Relaxed structures: amorphous Si89Mg6B5 oxynitride with 39% N

A learned potential made each cell by melting and quenching, and DFT then relaxed it at 0 K.

A cell of the glass, with its volume free (B2Mg2N24O37Si34), relaxed in r2SCAN+rVV10:
99
Lattice="10.7955 0 0 0 10.7955 0 0 0 10.7955" pbc="T T T"
O 8.987 0.852 0.067
N 4.558 4.709 0.403
O 3.158 7.476 0.376
N 7.236 9.695 0.54
O 9.631 5.39 0.568
Si 3.586 0.888 0.717
Si 8.304 4.545 0.834
O 1.486 5.363 0.864
O 5.239 0.905 1.044
Mg 2.782 3.951 1.036
Si 10.755 6.445 1.007
N 3.154 10.052 1.035
O 7.095 5.58 1.142
Si 8.19 0.094 1.234
O 9.631 7.802 1.264
N 2.956 2.103 1.647
Si 5.535 5.383 1.603
O 8.735 3.695 2.119
O 5.009 6.79 2.218
O 9.261 10.284 2.299
Si 5.925 1.37 2.394
Si 10.036 8.912 2.38
O 0.826 9.269 2.361
Si 2.431 9.318 2.371
N 7.583 1.35 2.462
O 0.365 6.516 2.66
O 5.582 4.371 2.913
Si 3.195 2.176 3.304
Si 8.621 2.64 3.293
N 3.307 8.682 3.508
N 4.981 1.976 3.629
Si 4.463 7.514 3.571
O 10.218 2.357 3.7
O 1.978 1.174 3.906
N 9.503 8.206 3.91
N 2.399 3.592 4.041
Si 10.445 6.701 4.079
Si 5.872 3.457 4.232
O 9.498 5.427 4.337
O 5.802 8.178 4.323
Si 0.95 2.398 4.37
N 7.621 3.431 4.542
N 3.863 6.315 4.662
Si 3.391 4.686 5.048
B 8.73 8.5 4.956
O 7.025 6.078 5.119
Si 8.216 4.973 5.261
O 0.597 7.175 5.277
N 4.925 3.938 5.519
Si 6.445 7.515 5.64
O 0.615 2.291 5.935
N 7.941 8.518 6.046
Si 3.695 6.784 6.319
O 3.084 2.579 6.628
N 2.936 5.21 6.635
O 7.116 0.068 6.829
O 8.739 5.187 6.755
Si 0.978 7.399 6.844
O 2.557 7.817 6.836
N 5.244 7.449 6.897
Si 4.556 3.143 7
O 5.288 1.724 7.073
Si 1.656 2.16 7.184
Si 7.971 9.638 7.489
N 0.517 5.952 7.609
O 1.755 0.645 7.716
Si 6.591 1.24 7.832
O 0.244 8.522 7.754
O 7.447 2.596 8.048
Si 1.857 4.957 7.954
Si 9.643 5.698 8.074
O 9.167 10.462 8.179
N 1.272 3.359 8.321
O 4.775 3.927 8.415
Si 5.619 7.82 8.578
B 10.681 3.183 8.73
N 7.072 8.789 8.685
O 8.962 6.894 8.849
N 9.911 1.979 8.883
N 9.738 4.256 8.891
Si 8.581 3.032 9.122
N 2.849 5.567 9.249
Si 2.02 0.226 9.257
O 6.321 0.574 9.288
O 5.546 6.349 9.272
Si 0.551 8.59 9.394
N 2.119 9.32 9.414
Si 9.954 0.392 9.588
Si 4.517 5.093 9.555
N 4.865 8.978 9.682
O 3.339 0.989 9.896
Si 6.345 9.865 9.929
O 0.744 0.65 10.119
O 10.144 9.465 10.065
Mg 8.548 8.148 10.295
N 0.665 7.195 10.366
O 7.814 3.488 10.497
Si 2.132 6.382 10.537
Si 3.382 8.941 10.497

A cell of the glass, with its volume free (B2Mg3N24O38Si34), relaxed in r2SCAN+rVV10:
101
Lattice="10.6556 0 0 0 10.6556 0 0 0 10.6556" pbc="T T T"
O 6.505 4.801 0.003
Si 8.188 4.782 0.062
O 3.866 0.759 0.299
O 4.201 3.301 0.307
O 1.677 2.045 0.562
N 6.768 2.322 0.68
O 1.333 5.315 0.743
O 4.926 9.199 0.774
N 9.628 1.752 0.865
Si 5.658 3.713 0.854
O 10.564 8.652 0.982
Si 0.503 1.732 1.632
Si 8.264 2.506 1.656
N 8.552 4.179 1.653
B 1.931 5.727 1.882
N 1.816 7.124 2.291
Si 0.164 7.769 2.324
O 0.646 0.34 2.427
O 5.357 4.234 2.355
Si 5.226 9.512 2.359
O 5.801 0.337 2.705
N 2.642 4.724 2.697
O 0.585 2.882 2.752
O 7.164 6.084 2.773
B 6.797 7.286 2.826
Si 8.662 5.243 3.013
N 9.741 6.582 2.956
N 6.492 8.553 2.969
O 7.921 1.855 3.089
Si 4.236 5.026 3.225
O 4.345 6.64 3.169
N 3.789 9.264 3.237
Si 3.052 7.658 3.348
Si 1.75 3.59 3.598
N 10.53 8.796 3.701
Si 6.634 1.179 3.807
Si 0.392 10.387 3.913
O 2.874 2.543 4.21
O 5.544 2.215 4.364
N 8.627 4.498 4.453
Si 9.752 7.431 4.517
O 0.916 4.325 4.743
O 1.811 10.618 4.69
O 10.004 0.637 4.812
O 4.438 4.513 4.776
Mg 7.187 9.03 4.833
Si 3.07 9.61 4.761
N 2.481 8.015 4.899
Si 4.249 2.914 4.988
N 7.234 0.353 5.196
O 8.371 7.706 5.245
O 0.147 6.672 5.492
Si 8.746 0.923 5.763
Si 8.452 4.08 5.975
O 3.988 10.107 6.097
Si 1.453 7.492 6.212
O 8.549 2.429 6.31
Si 1.005 4.612 6.309
O 4.284 2.377 6.525
O 0.298 8.759 6.615
O 1.526 3.126 6.83
O 7.171 4.711 6.791
N 1.997 5.879 6.773
Mg 5.635 0.568 6.865
O 9.95 4.437 6.974
O 4.757 6.599 7.135
O 9.309 10.599 7.209
N 1.736 0.283 7.535
N 2.563 8.167 7.475
Si 6.016 5.546 7.638
Si 3.091 9.749 7.593
O 6.797 9.762 7.564
Si 0.309 9.987 7.618
Si 3.177 6.552 7.84
Si 1.6 1.965 7.975
Si 4.483 2.849 8.12
O 5.033 4.35 8.151
Mg 5.534 8.294 8.157
Si 8.133 10.072 8.394
N 6.803 6.766 8.479
N 5.73 1.81 8.559
Si 10.149 3.864 8.586
N 0.038 2.192 8.709
N 4.27 9.801 8.784
N 2.992 2.411 8.876
O 0.654 4.816 9.053
O 8.507 8.709 9.173
O 0.108 9.788 9.224
N 8.152 0.777 9.422
N 3.158 6.051 9.409
Si 8.109 7.149 9.357
N 8.77 3.557 9.556
O 0.774 7.298 9.643
Si 6.77 1.689 9.773
Si 9.436 1.905 9.832
Si 1.589 5.89 9.877
Si 0.816 8.749 10.3
N 8.873 6.26 10.444
Si 3.815 9.881 10.406
Si 3.147 2.142 10.551
O 2.294 9.327 10.651

A cell of the glass, with its volume free (B2Mg2N24O37Si34), relaxed in r2SCAN+rVV10:
99
Lattice="10.4961 0 0 0 10.4961 0 0 0 10.4961" pbc="T T T"
Si 3.523 2.925 0.047
N 5.209 3.296 0.136
O 2.757 4.437 0.263
O 7.61 2.42 0.578
Si 5.761 9.275 0.93
O 7.311 8.957 1.012
O 5.408 0.332 1.115
O 2.252 9.222 1.092
N 3.094 1.703 1.234
Si 3.223 7.916 1.314
Si 1.372 1.403 1.393
O 0.466 6.687 1.381
Si 7.893 7.479 1.359
Si 6.359 3.005 1.457
O 6.551 6.552 1.513
O 0.851 2.928 1.593
N 4.696 8.438 1.977
Si 4.36 1.056 2.149
O 7.015 4.239 2.319
O 2.617 7.171 2.605
N 0.567 0.596 2.738
Si 6.13 5.549 2.723
O 8.203 1.172 2.785
N 5.338 2.326 2.768
Si 1.226 6.39 2.767
O 4.615 4.918 2.927
N 8.539 7.751 2.913
O 1.684 4.91 3.026
Si 1.21 3.408 3.122
Si 9.632 1.467 3.345
O 4.002 0.049 3.388
Si 4.302 3.467 3.667
Si 4.694 9.056 3.672
N 2.706 2.723 3.835
N 10.209 3.054 3.848
B 0.889 10.317 3.908
O 0.313 6.741 4.041
O 6.452 6.433 4.058
Si 9.697 7.897 4.142
N 6.301 9.257 4.114
Mg 6.978 0.728 4.168
Si 7.257 7.878 4.154
O 0.195 9.2 4.361
O 1.776 0.229 4.882
O 3.864 8.343 4.892
O 9.534 1.033 5.013
O 4.652 3.653 5.235
Si 2.399 1.752 5.252
N 8.487 7.893 5.381
Si 10.116 2.52 5.484
N 6.615 1.726 5.929
O 1.173 2.566 5.952
O 4.417 6.045 6
O 6.82 4.466 6.287
Si 3.618 7.439 6.259
N 3.557 1.344 6.421
Si 5.199 4.694 6.36
Mg 1.01 9.437 6.49
Si 5.222 1.19 6.648
N 9.134 3.185 6.671
N 2.002 7.544 6.695
Si 7.418 2.995 6.785
O 0.116 5.414 6.949
Si 8.471 7.955 7.077
O 10.098 8.05 7.424
Si 0.783 6.785 7.543
O 4.455 7.936 7.62
O 7.472 9.126 7.646
N 1.216 0.51 7.771
Si 10.044 4.139 7.815
O 7.934 6.651 7.848
N 5.122 0.21 7.946
O 4.933 4.26 7.91
Si 2.948 0.758 8.107
O 2.593 4.781 8.308
N 7.014 2.788 8.475
N 0.76 3.169 8.543
B 2.15 3.449 8.514
Si 6.399 9.885 8.602
Si 0.411 1.482 8.89
O 9.293 1.524 9.025
N 3.063 2.36 8.969
O 9.077 4.64 9.011
Si 3.933 8.368 9.081
N 2.926 9.728 9.125
Si 5.913 3.901 9.161
Si 8.081 5.881 9.268
N 0.915 6.391 9.267
O 7.22 0.269 9.645
Si 7.823 1.77 9.595
O 6.634 5.29 9.631
Si 2.447 5.669 9.695
O 5.491 8.853 9.752
O 0.22 8.766 10.114
N 3.391 7.124 10.208
Si 1.537 9.732 10.178
N 0.91 0.796 10.407
Si 10.46 7.194 10.419
N 8.764 6.885 10.491

A cell of the glass, with its volume free (B2Mg2N24O37Si34), relaxed in r2SCAN+rVV10:
99
Lattice="10.6413 0 0 0 10.6413 0 0 0 10.6413" pbc="T T T"
O 0.501 4.742 0.019
Si 2.235 10.054 0.234
N 3.885 0.007 0.323
Si 9.731 5.291 0.469
Si 1.299 3.576 0.797
Si 9.545 1.393 0.988
B 6.248 6.706 0.995
O 9.409 6.874 1.002
O 0.232 2.376 1.232
O 4.904 6.521 1.189
O 3.913 2.078 1.769
O 8.36 2.206 1.758
O 2.294 4.287 1.862
O 2.09 10.404 1.884
O 9.518 10.617 1.906
Si 3.688 0.487 1.999
N 9.258 4.702 1.996
O 7.026 6.371 2.038
B 4.002 6.936 2.012
Si 8.601 6.234 2.354
Si 3.416 3.37 2.585
N 3.149 7.453 2.816
Si 8.727 3.34 2.853
O 4.767 4.115 3.035
Si 8.979 9.913 3.357
O 7.369 3.858 3.523
N 7.487 9.158 3.504
N 4.055 0.001 3.565
O 2.505 2.734 3.727
O 8.92 6.684 3.828
O 10.25 8.891 3.824
Mg 2.046 9.863 3.874
O 9.714 2.819 4.048
O 0.894 6.532 4.025
Si 5.907 3.581 4.083
Si 2.458 7.035 4.292
O 5.783 2.007 4.424
Si 10.226 7.367 4.511
O 9.024 0.38 4.568
Si 6.488 8.869 4.746
Si 4.806 0.761 4.873
O 0.912 1.095 4.939
Si 9.934 1.573 5.089
N 3.367 5.755 5.086
Si 2.108 2.227 5.165
N 2.315 8.441 5.239
O 5.766 4.548 5.354
N 6.143 7.331 5.45
Si 4.978 5.943 5.657
N 5.864 10.188 5.769
N 3.553 1.595 5.854
N 1.39 3.577 5.967
O 9.908 7.201 6.097
Si 2.437 4.962 6.363
N 9.696 2.031 6.734
Si 2.084 8.074 6.839
N 1.593 6.326 6.938
Si 0.184 3.286 7.14
Si 6.508 7.005 7.179
Si 3.946 2.435 7.299
N 5.098 6.127 7.356
Si 10.592 6.327 7.366
Si 6.447 10.091 7.41
O 5.571 2.353 7.466
N 3.464 4.081 7.452
N 9.965 4.703 7.48
O 0.902 8.985 7.598
O 7.711 6.019 7.728
O 3.317 8.263 7.873
N 7.883 0.228 7.974
N 6.746 8.453 8.026
Si 8.719 1.714 8.164
Si 8.496 4.723 8.334
N 7.828 3.163 8.433
O 0.819 2.561 8.452
N 3.405 1.469 8.615
Si 4.27 5.197 8.564
O 5.334 10.319 8.625
Si 6.195 2.951 8.872
N 10.359 6.979 8.88
Si 0.424 8.476 9.091
Si 1.932 1.826 9.337
O 5.486 4.324 9.309
Si 3.237 7.656 9.421
Si 4.604 0.778 9.628
N 3.28 6.032 9.559
Si 6.087 8.633 9.641
Si 8.45 10.337 9.553
O 9.65 9.228 9.653
Mg 8.63 7.359 9.779
N 9.134 1.194 9.94
O 8.614 5.159 9.931
O 1.316 0.492 10.043
O 5.83 1.81 9.987
O 4.581 8.377 10.066
N 1.85 8.567 10.143
O 2.34 2.904 10.445
O 7.191 9.659 10.364
O 6.737 7.231 10.45

A cell of the glass, with its volume free (B2Mg2N24O39Si35), relaxed in r2SCAN+rVV10:
102
Lattice="10.788 0 0 0 10.788 0 0 0 10.788" pbc="T T T"
Si 8.94 1.042 0.121
O 8.394 4.748 0.133
O 1.716 3.889 0.193
N 4.371 9.188 0.42
N 2.184 10.181 0.406
O 0.019 5.807 0.554
O 2.681 6.45 0.675
O 6.842 8.471 0.74
N 10.452 0.676 0.842
O 4.167 3.982 0.767
Si 1.414 5.226 1.046
Si 8.216 7.648 0.999
Si 6.675 2.3 1.21
B 7.6 4.993 1.21
O 8.194 1.719 1.41
N 6.628 4.023 1.585
Si 3.221 9.639 1.65
N 7.78 6.268 1.891
O 9.297 8.488 1.886
Si 5.066 4.489 2.06
Si 10.441 0.181 2.407
O 5.821 1.631 2.401
Si 3.056 6.7 2.372
O 3.777 0.061 2.582
N 2.006 5.353 2.641
N 4.661 6.155 2.633
N 2.61 8.324 2.7
N 1.119 10.549 2.891
Si 5.172 0.553 3.373
O 1.746 2.699 3.358
O 4.731 3.653 3.38
O 9.243 10.484 3.379
Si 9.275 8.813 3.485
Si 7.857 6.311 3.593
Mg 2.446 1.002 3.741
Si 1.402 9.132 3.723
N 6.101 10.126 3.817
Si 1.947 4.153 3.915
B 5.404 6.447 3.862
O 9.075 5.339 3.956
O 10.768 8.354 4.034
O 6.487 5.607 4.119
N 7.957 7.967 4.165
O 4.244 1.502 4.535
O 0.72 4.788 4.732
Si 6.476 8.838 4.7
N 5.259 7.529 4.808
O 9.657 2.979 4.95
Si 4.493 3.133 4.875
Si 9.967 4.58 5.032
N 2.138 9.832 5.126
N 3.157 4.234 5.21
O 2.298 7.055 5.769
O 10.581 0.549 5.865
O 5.696 3.003 5.992
O 7.955 1.37 6.073
Si 9.532 1.8 6.065
Si 2.744 5.507 6.322
Si 2.584 8.607 6.294
O 6.688 9.325 6.284
O 9.794 5.363 6.433
Si 1.182 10.66 6.397
Si 5.071 7.263 6.509
Si 6.699 2.049 6.879
N 4.177 8.749 6.906
O 2.1 1.131 7.006
O 4.184 5.96 6.957
O 1.529 5.006 7.297
N 1.332 9.233 7.329
O 9.956 2.521 7.449
O 6.456 7.083 7.355
O 5.813 0.772 7.551
Si 7.234 8.519 7.633
Si 0.007 5.486 7.707
Si 4.919 10.051 7.794
N 8.798 8.76 7.912
O 7.461 2.981 8.015
O 0.291 6.924 8.402
Si 2.55 1.213 8.599
Si 9.028 3.201 8.612
Si 1 8.336 8.727
N 3.652 10.687 8.806
N 9.833 4.734 8.904
N 6.025 9.245 8.899
O 3.226 2.586 9.19
N 2.618 8.017 9.334
O 1.162 0.967 9.396
O 3.3 5.178 9.379
Mg 6.649 0.408 9.503
Si 9.16 9.045 9.498
N 0.074 9.274 9.794
O 9.163 2.28 9.896
Si 3.465 6.676 9.943
Si 3.209 9.538 9.995
O 5.055 6.938 10.126
N 8.398 10.445 10.159
Si 3.188 3.803 10.26
Si 9.515 5.75 10.272
N 8.891 7.357 10.274
Si 5.676 8.442 10.445
Si 0.721 10.667 10.545
O 6.143 1.861 10.568

A cell of the glass, with its volume free (B2Mg3N24O38Si34), relaxed in r2SCAN+rVV10:
101
Lattice="10.6575 0 0 0 10.6575 0 0 0 10.6575" pbc="T T T"
O 5.685 4.871 0.199
O 4.584 8.04 0.234
O 2.016 8.503 0.568
O 10.219 7.663 0.777
N 8.369 0.106 1.146
Si 1.654 3.795 1.128
O 3.141 4.618 1.111
N 8.534 5.124 1.131
Si 3.507 8.837 1.138
O 3.473 10.499 1.078
Si 2.083 0.71 1.158
Si 9.165 6.657 1.568
N 2.23 2.281 1.774
Mg 4.226 2.73 1.94
O 8.063 7.758 1.916
Mg 10.01 9.508 2.059
O 1.019 10.616 2.164
N 0.531 3.972 2.405
Si 7.624 10.523 2.627
N 5.819 3.716 2.818
Si 9.526 4.433 2.755
N 3.566 8.357 2.761
O 9.816 6.097 2.981
O 5.952 6.87 3.016
O 6.655 9.214 2.991
B 7.214 7.868 3.054
Si 1.362 2.727 3.348
O 0.649 8.305 3.295
O 4.511 1.478 3.503
B 1.143 0.404 3.634
Si 5.734 5.195 3.614
N 7.159 1.122 3.728
Si 2.146 8.74 3.672
O 8.945 10.181 3.739
Si 6.022 2.352 3.807
N 8.832 3.642 4.016
Si 4.486 7.442 3.974
N 0.534 1.531 4.055
N 4.158 5.728 4.116
N 2.747 3.271 4.281
O 2.043 10.244 4.275
N 7.985 7.558 4.398
Mg 10.193 7.459 4.618
Si 3.903 2.141 4.945
O 6.769 5.242 4.88
O 2.832 7.871 4.903
Si 8.104 0.362 4.96
Si 3.027 4.78 4.973
O 5.428 2.698 5.311
N 1.574 5.615 5.376
Si 8.011 6.101 5.441
N 5.355 8.028 5.403
Si 8.974 3.075 5.585
Si 7.035 8.321 5.621
O 9.632 5.819 5.735
O 7.307 9.892 5.851
N 8.67 1.448 6.136
O 10.487 3.424 6.138
Si 2.059 7.094 6.148
O 3.31 1.372 6.191
Si 0.287 4.94 6.296
O 3.669 4.344 6.448
N 0.687 7.927 6.49
O 7.943 3.919 6.688
N 7.629 7.11 6.79
Si 4.547 8.213 6.928
O 3.875 9.635 6.879
O 9.672 9.906 7.035
N 3.441 6.894 7.148
Si 3.182 0.316 7.404
Si 0.44 9.221 7.474
Si 4.08 5.363 7.613
Si 9.049 0.639 7.656
O 5.805 5.352 7.748
N 1.588 10.55 7.702
O 0.815 5.012 7.828
Si 6.877 3.798 7.925
Si 6.714 6.787 8.133
N 5.748 2.702 8.177
N 5.581 8.046 8.269
O 10.213 1.304 8.612
O 7.942 0.351 8.819
O 3.95 0.801 8.767
Si 0.712 0.265 9.111
N 3.356 4.991 9.116
O 7.74 4.329 9.226
Si 1.605 5.164 9.21
N 0.232 9.214 9.267
Si 5.098 1.814 9.371
O 1.191 6.632 9.683
N 7.057 6.77 9.82
Si 5.912 8.108 9.962
O 1.086 4.055 10.293
Si 0.755 8.02 10.338
Si 7.424 0.153 10.382
O 1.429 0.89 10.373
O 6.712 9.374 10.385
O 6.138 1.174 10.468
O 4.238 2.754 10.508
Si 4.186 4.402 10.486
Si 7.298 5.203 10.543
